Relaxed structures: Fd-3m C(111) on C2/m In2Si2O7(110)

9 cells of C(111) on 2 of In2Si2O7(110), with [1-32] along [1-12]; the film is strained by +3.7% and −0.9% in the plane and +0.0% along its normal. The learned potential PET-MAD placed the film on the substrate, for up to three pairs of terminations. DFT then relaxed up to 6 Å on each side of the interface, with the rest of the substrate held and the rest of the film rigid, and the same atoms of each slab alone.

The interface (C126H9In16O56Si16), relaxed in r2SCAN+rVV10:
223
Lattice="3.9699 5.3919 0 -5.4384 5.3919 0 0 0 50.4" pbc="T T F"
O -0.419 2.636 7.657
O -1.153 8.028 7.657
O -2.793 5.769 7.879
O 1.911 5.769 7.879
In -3.733 4 8.342
In 0.971 4 8.342
Si -1.315 1.642 8.595
Si -2.049 7.034 8.595
O -2.417 2.641 9.35
O -3.151 8.033 9.35
O -0.352 1.056 9.777
O -1.087 6.448 9.777
O 0.311 4.264 10.302
O -0.423 9.656 10.302
Si -5.269 5.473 10.958
Si -0.565 5.473 10.958
In -2.938 2.989 11.414
In 1.766 2.989 11.414
O -1.833 4.825 11.743
O 2.871 4.825 11.743
O -4.372 6.442 11.918
O 0.332 6.442 11.918
O -1.518 2.233 12.968
O 0.599 3.912 12.974
O -2.252 7.625 12.968
O -0.136 9.304 12.974
In -2.937 5.667 13.403
In 1.767 5.667 13.403
Si -0.596 3.252 13.853
Si -1.33 8.644 13.853
O -1.518 4.385 14.585
O 3.186 4.385 14.585
O 0.149 2.394 14.995
O -0.585 7.785 14.995
O -3.622 5.794 15.405
O 1.082 5.794 15.405
Si 0.894 1.535 16.137
Si 0.16 6.927 16.137
In -2.203 4.512 16.587
In 2.501 4.512 16.587
O -0.3 0.875 17.016
O 1.817 2.554 17.022
O -1.034 6.267 17.016
O 1.082 7.946 17.022
O -0.784 3.732 18.147
O -1.518 9.124 18.147
O -3.371 5.412 18.154
O 1.333 5.412 18.154
In -1.468 1.774 18.582
In -2.203 7.166 18.582
Si -4.566 4.751 19.032
Si 0.138 4.751 19.032
O -0.049 0.493 19.765
O -0.784 5.885 19.765
O -3.821 3.893 20.174
O 0.883 3.893 20.174
O -2.888 7.293 20.584
O 1.817 7.293 20.584
Si 1.629 3.034 21.316
Si 0.894 8.426 21.316
In -1.468 6.011 21.767
In 3.236 6.011 21.767
O 0.434 2.374 22.195
O -2.153 4.053 22.202
O 2.551 4.053 22.202
O -0.3 7.766 22.195
O -4.787 5.24 23.167
O 2.061 6.998 23.297
O 0.094 5.207 23.408
O -2.588 6.784 23.477
In -1.432 8.652 23.73
In -0.701 3.301 23.763
Si -3.929 6.182 24.187
Si 0.996 6.261 24.279
O 0.621 1.939 24.945
O 0.002 7.34 24.99
O -3.536 4.96 25.218
O 2.039 5.611 25.373
O -2.198 8.737 25.648
O -1.306 3.807 25.781
Si -2.66 4.406 26.439
Si 2.713 4.628 26.47
In -1.003 7.262 26.906
In -0.167 2.276 26.977
O -2.646 5.745 27.401
O 0.599 8.703 27.43
O -1.442 10.599 27.368
O 1.476 4.395 27.471
C -1.972 8.142 28.841
C -1.33 10.552 28.841
C 0.906 2.144 28.899
C 1.597 4.527 28.878
C -2.701 5.747 28.859
C -0.182 6.365 28.856
C 2.378 6.96 28.852
C 0.558 8.745 28.892
C -0.899 3.946 29
C -3.806 4.758 29.325
C -1.241 5.353 29.343
C 1.263 5.968 29.302
C -3.072 7.161 29.33
C -2.37 9.527 29.349
C -0.183 1.168 29.389
C -1.968 2.95 29.383
C 0.53 3.54 29.406
C -0.548 7.746 29.396
C -0.18 1.155 30.928
C -1.993 2.957 30.937
C 0.542 3.559 30.945
C -3.808 4.761 30.904
C -1.264 5.358 30.932
C 1.265 5.959 30.901
C -3.08 7.146 30.905
C -0.543 7.756 30.927
C -2.367 9.55 30.91
C -0.542 2.561 31.441
C 1.994 3.157 31.427
C -2.352 4.36 31.426
C 0.181 4.964 31.429
C 2.707 5.556 31.427
C -4.167 6.157 31.427
C -1.634 6.758 31.427
C 0.897 7.354 31.434
C -0.917 9.153 31.426
C -0.544 2.565 32.971
C 1.988 3.164 32.971
C -2.357 4.363 32.971
C 0.175 4.962 32.971
C 2.707 5.561 32.971
C -4.17 6.16 32.971
C -1.638 6.759 32.971
C 0.894 7.358 32.971
C -0.919 9.155 32.971
C 0.906 2.166 33.485
C -0.906 3.963 33.485
C 1.625 4.562 33.485
C -2.719 5.761 33.485
C -0.187 6.36 33.485
C 2.344 6.959 33.485
C -2 8.157 33.485
C 0.532 8.756 33.485
C -1.281 10.553 33.485
C 0.904 2.166 35.025
C -0.908 3.963 35.025
C 1.623 4.562 35.025
C -2.721 5.761 35.025
C -0.189 6.36 35.025
C 2.342 6.959 35.025
C -2.002 8.157 35.025
C 0.53 8.756 35.025
C -1.283 10.553 35.025
C -0.177 1.167 35.538
C -1.99 2.965 35.538
C 0.542 3.564 35.538
C -3.803 4.762 35.538
C -1.271 5.361 35.538
C 1.261 5.96 35.538
C -3.084 7.159 35.538
C -0.552 7.758 35.538
C -2.365 9.555 35.538
C -0.179 1.167 37.078
C -1.992 2.965 37.078
C 0.54 3.564 37.078
C -3.805 4.762 37.078
C -1.273 5.361 37.078
C 1.259 5.96 37.078
C -3.086 7.158 37.078
C -0.554 7.758 37.078
C -2.367 9.555 37.078
C -0.542 2.565 37.592
C 1.99 3.164 37.592
C -2.355 4.363 37.592
C 0.177 4.962 37.592
C 2.709 5.561 37.592
C -4.167 6.16 37.592
C -1.635 6.759 37.592
C 0.896 7.358 37.592
C -0.917 9.156 37.592
C -0.546 2.57 39.126
C 1.985 3.169 39.126
C -2.359 4.368 39.126
C 0.173 4.967 39.126
C 2.704 5.566 39.126
C -4.172 6.165 39.126
C -1.64 6.764 39.126
C 0.892 7.363 39.126
C -0.921 9.161 39.126
C 0.903 2.173 39.639
C -0.91 3.97 39.639
C 1.622 4.569 39.639
C -2.722 5.767 39.639
C -0.19 6.367 39.639
C 2.341 6.966 39.639
C -2.003 8.164 39.639
C 0.528 8.763 39.639
C -1.284 10.56 39.639
C 0.899 2.177 41.178
C -0.914 3.975 41.178
C 1.618 4.574 41.178
C -2.727 5.772 41.178
C -0.195 6.371 41.178
C 2.337 6.97 41.178
C -2.007 8.168 41.178
C 0.524 8.767 41.178
C -1.288 10.565 41.178
C -0.187 1.183 41.661
C -1.999 2.98 41.661
C 0.533 3.579 41.661
C 3.064 4.178 41.661
C -3.812 4.777 41.661
C -1.28 5.376 41.661
C 1.252 5.975 41.661
C -3.093 7.174 41.661
C -0.561 7.773 41.661
H -0.189 1.186 42.759
H -2.002 2.983 42.759
H 0.53 3.582 42.759
H 3.062 4.182 42.759
H -3.815 4.781 42.759
H -1.283 5.38 42.759
H 1.249 5.979 42.759
H -3.096 7.177 42.759
H -0.564 7.776 42.759

The strained slab of Fd-3m C(111) alone (C126H9), relaxed in r2SCAN+rVV10:
135
Lattice="3.9699 5.3919 0 -5.4384 5.3919 0 0 0 28" pbc="T T F"
C 0.94 2.133 7.19
C -0.871 3.938 7.191
C 1.656 4.531 7.191
C -2.683 5.733 7.19
C -0.151 6.335 7.191
C 2.377 6.931 7.192
C -1.967 8.129 7.191
C 0.568 8.729 7.192
C -1.248 10.524 7.191
C -0.149 1.143 7.46
C -1.957 2.944 7.461
C 0.571 3.537 7.462
C -3.772 4.742 7.459
C -1.238 5.342 7.46
C 1.292 5.936 7.461
C -3.054 7.136 7.459
C -0.522 7.739 7.459
C -2.337 9.532 7.46
C -0.169 1.165 9.139
C -1.984 2.962 9.14
C 0.55 3.559 9.141
C -3.794 4.761 9.139
C -1.264 5.36 9.139
C 1.266 5.957 9.139
C -3.075 7.158 9.138
C -0.544 7.758 9.138
C -2.355 9.554 9.138
C -0.536 2.564 9.624
C 2 3.166 9.624
C -2.346 4.363 9.625
C 0.184 4.96 9.624
C 2.716 5.562 9.623
C -4.159 6.162 9.624
C -1.627 6.761 9.624
C 0.903 7.357 9.624
C -0.907 9.158 9.624
C -0.535 2.57 11.178
C 1.997 3.169 11.178
C -2.348 4.367 11.178
C 0.184 4.967 11.178
C 2.716 5.566 11.178
C -4.161 6.165 11.178
C -1.629 6.764 11.178
C 0.903 7.363 11.178
C -0.91 9.16 11.178
C 0.915 2.171 11.691
C -0.898 3.968 11.691
C 1.634 4.567 11.691
C -2.71 5.766 11.691
C -0.179 6.365 11.691
C 2.353 6.964 11.691
C -1.991 8.162 11.691
C 0.54 8.761 11.691
C -1.272 10.558 11.691
C 0.913 2.171 13.231
C -0.9 3.968 13.231
C 1.632 4.567 13.231
C -2.713 5.765 13.231
C -0.181 6.364 13.231
C 2.351 6.964 13.231
C -1.994 8.162 13.231
C 0.538 8.761 13.231
C -1.275 10.558 13.231
C -0.169 1.172 13.745
C -1.981 2.97 13.745
C 0.551 3.569 13.745
C -3.794 4.767 13.745
C -1.262 5.366 13.745
C 1.27 5.965 13.745
C -3.075 7.163 13.745
C -0.543 7.763 13.745
C -2.356 9.56 13.745
C -0.171 1.172 15.285
C -1.983 2.97 15.285
C 0.548 3.569 15.285
C -3.796 4.767 15.285
C -1.264 5.366 15.285
C 1.267 5.965 15.285
C -3.077 7.163 15.285
C -0.545 7.762 15.285
C -2.358 9.56 15.285
C -0.533 2.57 15.799
C 1.999 3.169 15.799
C -2.346 4.368 15.799
C 0.186 4.967 15.799
C 2.718 5.566 15.799
C -4.159 6.165 15.799
C -1.627 6.764 15.799
C 0.905 7.363 15.799
C -0.908 9.161 15.799
C -0.538 2.575 17.333
C 1.994 3.174 17.333
C -2.351 4.373 17.333
C 0.181 4.972 17.333
C 2.713 5.571 17.333
C -4.163 6.17 17.333
C -1.631 6.769 17.333
C 0.9 7.368 17.333
C -0.913 9.165 17.333
C 0.912 2.178 17.845
C -0.901 3.975 17.845
C 1.631 4.574 17.845
C -2.714 5.772 17.845
C -0.182 6.371 17.845
C 2.35 6.971 17.845
C -1.995 8.169 17.845
C 0.537 8.768 17.845
C -1.276 10.565 17.845
C 0.908 2.182 19.384
C -0.905 3.979 19.384
C 1.627 4.579 19.384
C -2.718 5.777 19.384
C -0.186 6.376 19.384
C 2.346 6.975 19.384
C -1.999 8.173 19.384
C 0.533 8.772 19.384
C -1.28 10.57 19.384
C -0.178 1.188 19.867
C -1.991 2.985 19.867
C 0.541 3.584 19.867
C 3.073 4.183 19.867
C -3.803 4.782 19.867
C -1.272 5.381 19.867
C 1.26 5.98 19.867
C -3.084 7.178 19.867
C -0.553 7.778 19.867
H -0.18 1.191 20.966
H -1.993 2.988 20.966
H 0.539 3.587 20.966
H 3.07 4.186 20.966
H -3.806 4.786 20.966
H -1.274 5.385 20.966
H 1.258 5.984 20.966
H -3.087 7.182 20.966
H -0.555 7.781 20.966
